Relaxed structures from a DFT study of NH2 adsorbed on GaN(0001), with OH on three in four of the top Ga atoms and H2O on the rest

They can include metastable forms and reference structures, such as a clean host or a free molecule. Learned potentials proposed many of the starting structures, and made any amorphous part.

A slab (Ga48H26N49O12, net moment 1 μB), relaxed in r2SCAN+rVV10 with the first 57 atoms held:
135
Lattice="11.0056 0 0 -5.5028 9.5311 0 0 0 29" pbc="T T F"
H 1.828 0.011 5
H -0.904 1.588 5.001
H 1.827 3.166 5.001
H 7.331 3.188 5
H 4.599 4.765 5.001
H 7.33 6.343 5
H 1.828 6.365 5.001
H -0.904 7.942 5.001
H 1.827 9.52 5.001
N 7.339 0.003 6.021
N 4.586 1.588 5.954
N 10.085 1.588 6.021
N 1.836 3.18 6.021
N 7.339 3.174 6.02
N -0.917 4.766 5.954
N 4.582 4.765 6.021
N -3.667 6.357 6.02
N 1.836 6.351 6.021
N -0.921 7.942 6.021
N 4.586 7.942 5.954
N -3.667 9.528 6.02
Ga 3.708 0.068 6.604
Ga 0.917 1.588 6.64
Ga 6.341 1.589 6.604
Ga 3.708 3.109 6.604
Ga -1.795 3.245 6.604
Ga 0.839 4.766 6.604
Ga 6.42 4.765 6.64
Ga -1.795 6.286 6.604
Ga 3.708 6.422 6.604
Ga 0.917 7.942 6.64
Ga 6.342 7.943 6.604
Ga 3.708 9.463 6.603
N 3.668 0 8.56
N 9.171 0 8.56
N 0.917 1.589 8.56
N 6.42 1.589 8.56
N -1.834 3.177 8.56
N 3.668 3.177 8.56
N 0.917 4.766 8.56
N 6.42 4.766 8.56
N -1.834 6.354 8.56
N 3.668 6.354 8.56
N -4.586 7.943 8.56
N 0.917 7.943 8.56
Ga 1.834 0 9.198
Ga 7.337 0 9.198
Ga -0.917 1.589 9.198
Ga 4.586 1.589 9.198
Ga 1.834 3.177 9.198
Ga 7.337 3.177 9.198
Ga -0.917 4.766 9.198
Ga 4.586 4.766 9.198
Ga -3.668 6.354 9.198
Ga 1.834 6.354 9.198
Ga -0.917 7.943 9.198
Ga 4.586 7.943 9.198
N 7.33 0.009 11.141
N -0.911 1.594 11.132
N 7.327 3.175 11.149
N -0.917 4.768 11.132
N 4.598 4.769 11.15
N 1.838 6.348 11.145
N 7.338 6.342 11.136
N -0.907 7.949 11.129
N 4.569 7.94 11.142
N -3.673 9.521 11.13
N 4.577 1.599 11.155
N 1.848 3.172 11.151
Ga 9.167 0.012 11.777
Ga 0.921 1.579 11.767
Ga 6.407 1.59 11.814
Ga -1.839 3.183 11.778
Ga 3.686 3.199 11.824
Ga 0.911 4.759 11.777
Ga 6.423 4.763 11.828
Ga 3.672 6.341 11.818
Ga -1.827 6.362 11.77
Ga 0.925 7.944 11.782
Ga 6.408 7.927 11.758
Ga -1.836 9.529 11.771
N 9.165 0.037 13.716
N 0.935 1.559 13.71
N -1.834 3.183 13.705
N 0.902 4.736 13.728
N -1.81 6.371 13.7
N 0.928 7.939 13.713
N 6.395 7.917 13.69
N -1.858 9.511 13.708
N 6.378 1.578 13.774
N 3.683 3.214 13.8
N 6.446 4.766 13.778
N 3.674 6.33 13.769
Ga 1.833 3.162 14.292
Ga 1.814 6.341 14.347
Ga -3.638 6.364 14.336
Ga 4.562 7.964 14.321
Ga -3.682 9.487 14.293
Ga -0.907 1.613 14.351
Ga 4.537 1.566 14.392
Ga 7.346 3.145 14.422
Ga -0.942 4.768 14.352
Ga -0.902 7.947 14.361
Ga 1.833 9.52 14.373
Ga 4.64 4.752 14.58
O 4.061 1.484 16.195
O -0.495 1.742 16.157
O 7.806 2.811 16.205
O 1.845 2.866 16.219
N 5.567 3.765 16.222
O -0.983 5.027 16.187
O 1.636 6.237 16.192
O -3.578 6.57 16.18
O 4.635 8.133 16.18
O -0.887 8.259 16.172
O -3.894 9.141 16.218
O 2.03 9.529 16.208
H -3.6 8.167 16.348
H 7.511 1.907 16.438
H 2.63 2.247 16.396
H 0.967 2.403 16.416
O 4.025 5.568 16.431
H 0.877 5.673 16.428
H -4.875 9.048 16.383
H 4.125 0.561 16.5
H 3.008 5.723 16.481
H -2.75 6.164 16.487
H 4.384 6.497 16.519
H 3.833 8.615 16.459
H -1.314 4.239 16.635
H 1.307 9.022 16.605
H 9.713 1.97 16.654
H -0.656 7.471 16.677
H 5.154 2.997 16.758
H 6.108 4.38 16.824

A slab (Ga48H26N49O12, net moment 1 μB), relaxed in r2SCAN+rVV10 with the first 57 atoms held:
135
Lattice="11.0056 0 0 -5.5028 9.5311 0 0 0 29" pbc="T T F"
H 1.828 0.011 5
H -0.904 1.588 5.001
H 1.827 3.166 5.001
H 7.331 3.188 5
H 4.599 4.765 5.001
H 7.33 6.343 5
H 1.828 6.365 5.001
H -0.904 7.942 5.001
H 1.827 9.52 5.001
N 7.339 0.003 6.021
N 4.586 1.588 5.954
N 10.085 1.588 6.021
N 1.836 3.18 6.021
N 7.339 3.174 6.02
N -0.917 4.766 5.954
N 4.582 4.765 6.021
N -3.667 6.357 6.02
N 1.836 6.351 6.021
N -0.921 7.942 6.021
N 4.586 7.942 5.954
N -3.667 9.528 6.02
Ga 3.708 0.068 6.604
Ga 0.917 1.588 6.64
Ga 6.341 1.589 6.604
Ga 3.708 3.109 6.604
Ga -1.795 3.245 6.604
Ga 0.839 4.766 6.604
Ga 6.42 4.765 6.64
Ga -1.795 6.286 6.604
Ga 3.708 6.422 6.604
Ga 0.917 7.942 6.64
Ga 6.342 7.943 6.604
Ga 3.708 9.463 6.603
N 3.668 0 8.56
N 9.171 0 8.56
N 0.917 1.589 8.56
N 6.42 1.589 8.56
N -1.834 3.177 8.56
N 3.668 3.177 8.56
N 0.917 4.766 8.56
N 6.42 4.766 8.56
N -1.834 6.354 8.56
N 3.668 6.354 8.56
N -4.586 7.943 8.56
N 0.917 7.943 8.56
Ga 1.834 0 9.198
Ga 7.337 0 9.198
Ga -0.917 1.589 9.198
Ga 4.586 1.589 9.198
Ga 1.834 3.177 9.198
Ga 7.337 3.177 9.198
Ga -0.917 4.766 9.198
Ga 4.586 4.766 9.198
Ga -3.668 6.354 9.198
Ga 1.834 6.354 9.198
Ga -0.917 7.943 9.198
Ga 4.586 7.943 9.198
N 1.827 0.006 11.137
N 7.345 0.001 11.147
N -0.925 1.601 11.147
N -0.927 4.754 11.146
N 4.585 4.768 11.125
N 1.837 6.338 11.136
N -3.656 6.365 11.121
N -0.909 7.948 11.126
N 4.57 7.939 11.146
N 4.594 1.595 11.156
N 1.846 3.167 11.151
N 7.33 3.172 11.157
Ga 6.423 4.771 11.725
Ga 3.67 0.001 11.767
Ga 9.182 0.011 11.817
Ga 0.899 1.59 11.798
Ga 6.425 1.578 11.83
Ga 3.69 3.192 11.808
Ga 9.155 3.174 11.836
Ga 0.909 4.753 11.777
Ga 3.669 6.339 11.823
Ga -1.82 6.359 11.769
Ga 0.927 7.931 11.766
Ga 6.405 7.942 11.758
N 6.298 5.079 13.603
N 0.893 1.585 13.743
N 0.892 4.718 13.726
N -1.8 6.375 13.706
N 0.918 7.886 13.685
N 6.396 7.964 13.694
N -1.846 9.514 13.708
N 9.187 0.014 13.764
N 6.41 1.51 13.783
N 3.706 3.195 13.77
N 9.128 3.192 13.782
N 3.661 6.314 13.762
Ga 1.827 -0.001 14.275
Ga 1.853 3.16 14.283
Ga -3.604 6.452 14.337
Ga 4.568 1.558 14.369
Ga -0.945 4.77 14.361
Ga 1.817 6.312 14.356
Ga 4.567 7.926 14.361
Ga -0.89 7.951 14.359
Ga 1.846 9.423 14.367
Ga 10.039 1.582 14.583
Ga 4.643 4.713 14.59
Ga 7.441 2.86 14.72
N 6.114 3.777 15.773
O 8.472 1.975 16.017
O 4.256 1.597 16.203
O 2.036 2.937 16.208
O -1.002 4.989 16.207
O 1.671 6.139 16.195
O -3.616 6.571 16.181
O 4.584 7.894 16.212
O -0.831 8.196 16.181
O -3.716 9.221 16.205
O 1.954 9.176 16.198
O -0.046 1.488 16.287
H 6.492 4.556 16.315
H 8.027 1.182 16.407
H 1.223 2.374 16.446
H 2.883 2.386 16.366
H 5.718 3.106 16.435
O 4.055 5.339 16.413
H 0.893 5.601 16.421
H -3.723 8.226 16.38
H 0.93 0.106 16.494
H 3.048 5.508 16.462
H -2.771 6.224 16.508
H 4.388 6.293 16.491
H 3.728 8.265 16.498
H 1.151 8.733 16.513
H 4.248 0.691 16.555
H -0.671 7.369 16.649
H -1.19 4.164 16.67
H -0.748 1.58 16.941

A slab (Ga48H26N49O12, net moment 1 μB), relaxed in r2SCAN+rVV10 with the first 57 atoms held:
135
Lattice="11.0056 0 0 -5.5028 9.5311 0 0 0 29" pbc="T T F"
H 1.828 0.011 5
H -0.904 1.588 5.001
H 1.827 3.166 5.001
H 7.331 3.188 5
H 4.599 4.765 5.001
H 7.33 6.343 5
H 1.828 6.365 5.001
H -0.904 7.942 5.001
H 1.827 9.52 5.001
N 7.339 0.003 6.021
N 4.586 1.588 5.954
N 10.085 1.588 6.021
N 1.836 3.18 6.021
N 7.339 3.174 6.02
N -0.917 4.766 5.954
N 4.582 4.765 6.021
N -3.667 6.357 6.02
N 1.836 6.351 6.021
N -0.921 7.942 6.021
N 4.586 7.942 5.954
N -3.667 9.528 6.02
Ga 3.708 0.068 6.604
Ga 0.917 1.588 6.64
Ga 6.341 1.589 6.604
Ga 3.708 3.109 6.604
Ga -1.795 3.245 6.604
Ga 0.839 4.766 6.604
Ga 6.42 4.765 6.64
Ga -1.795 6.286 6.604
Ga 3.708 6.422 6.604
Ga 0.917 7.942 6.64
Ga 6.342 7.943 6.604
Ga 3.708 9.463 6.603
N 3.668 0 8.56
N 9.171 0 8.56
N 0.917 1.589 8.56
N 6.42 1.589 8.56
N -1.834 3.177 8.56
N 3.668 3.177 8.56
N 0.917 4.766 8.56
N 6.42 4.766 8.56
N -1.834 6.354 8.56
N 3.668 6.354 8.56
N -4.586 7.943 8.56
N 0.917 7.943 8.56
Ga 1.834 0 9.198
Ga 7.337 0 9.198
Ga -0.917 1.589 9.198
Ga 4.586 1.589 9.198
Ga 1.834 3.177 9.198
Ga 7.337 3.177 9.198
Ga -0.917 4.766 9.198
Ga 4.586 4.766 9.198
Ga -3.668 6.354 9.198
Ga 1.834 6.354 9.198
Ga -0.917 7.943 9.198
Ga 4.586 7.943 9.198
N -0.915 1.604 11.131
N 1.836 3.171 11.142
N 7.333 3.164 11.14
N -0.916 4.777 11.141
N 4.585 4.768 11.141
N 7.34 6.344 11.137
N 1.831 6.353 11.137
N -0.915 7.943 11.147
N 4.589 7.956 11.139
N -3.668 9.525 11.138
N 1.828 9.528 11.143
N 4.584 1.585 11.156
Ga 9.171 0.023 11.773
Ga 0.914 1.578 11.782
Ga 6.417 1.579 11.815
Ga -1.835 3.193 11.788
Ga 3.671 3.176 11.784
Ga 0.915 4.762 11.785
Ga 6.426 4.755 11.779
Ga -1.836 6.358 11.809
Ga 3.666 6.369 11.764
Ga -4.578 7.931 11.782
Ga 0.919 7.937 11.801
Ga -1.84 9.525 11.804
N 9.183 0.045 13.707
N 0.92 1.574 13.712
N -1.841 3.212 13.717
N 6.417 4.737 13.709
N 0.924 4.751 13.731
N 3.678 6.387 13.707
N 0.93 7.92 13.739
N 6.427 7.916 13.724
N 6.41 1.562 13.781
N 3.672 3.192 13.752
N -1.849 6.362 13.758
N -1.849 9.52 13.754
Ga 1.824 3.159 14.302
Ga 4.596 4.791 14.279
Ga 4.593 7.983 14.278
Ga -0.91 1.636 14.375
Ga 4.568 1.575 14.389
Ga 7.345 3.16 14.382
Ga -0.918 4.778 14.402
Ga 1.848 6.338 14.378
Ga 7.322 6.329 14.397
Ga -0.91 7.94 14.394
Ga -3.682 9.513 14.396
Ga 1.858 9.502 14.393
O 1.373 0.001 16.176
O 4.265 1.669 16.218
O -0.763 1.937 16.177
O 1.949 2.853 16.23
O 7.513 3.252 16.212
O -0.73 5.089 16.205
O 4.579 5.054 16.198
O 2.198 6.103 16.177
O 7.006 6.122 16.216
O -0.751 8.068 16.219
O 4.638 8.256 16.191
O 2.191 9.352 16.197
H 2.825 2.343 16.387
H 3.706 5.526 16.41
H 5.397 5.603 16.411
H 3.789 8.738 16.422
H 5.478 8.835 16.358
H 9.366 2.173 16.522
H 1.201 2.267 16.493
H 7.371 5.247 16.455
H 4.322 0.789 16.62
H 1.441 5.673 16.601
H -0.757 7.165 16.575
H 1.494 8.83 16.617
H 6.809 2.774 16.668
H -0.805 4.263 16.697
H -3.525 9.127 16.849
H -2.927 7.23 17.745
N -2.697 8.188 18.035
H -1.871 8.13 18.631
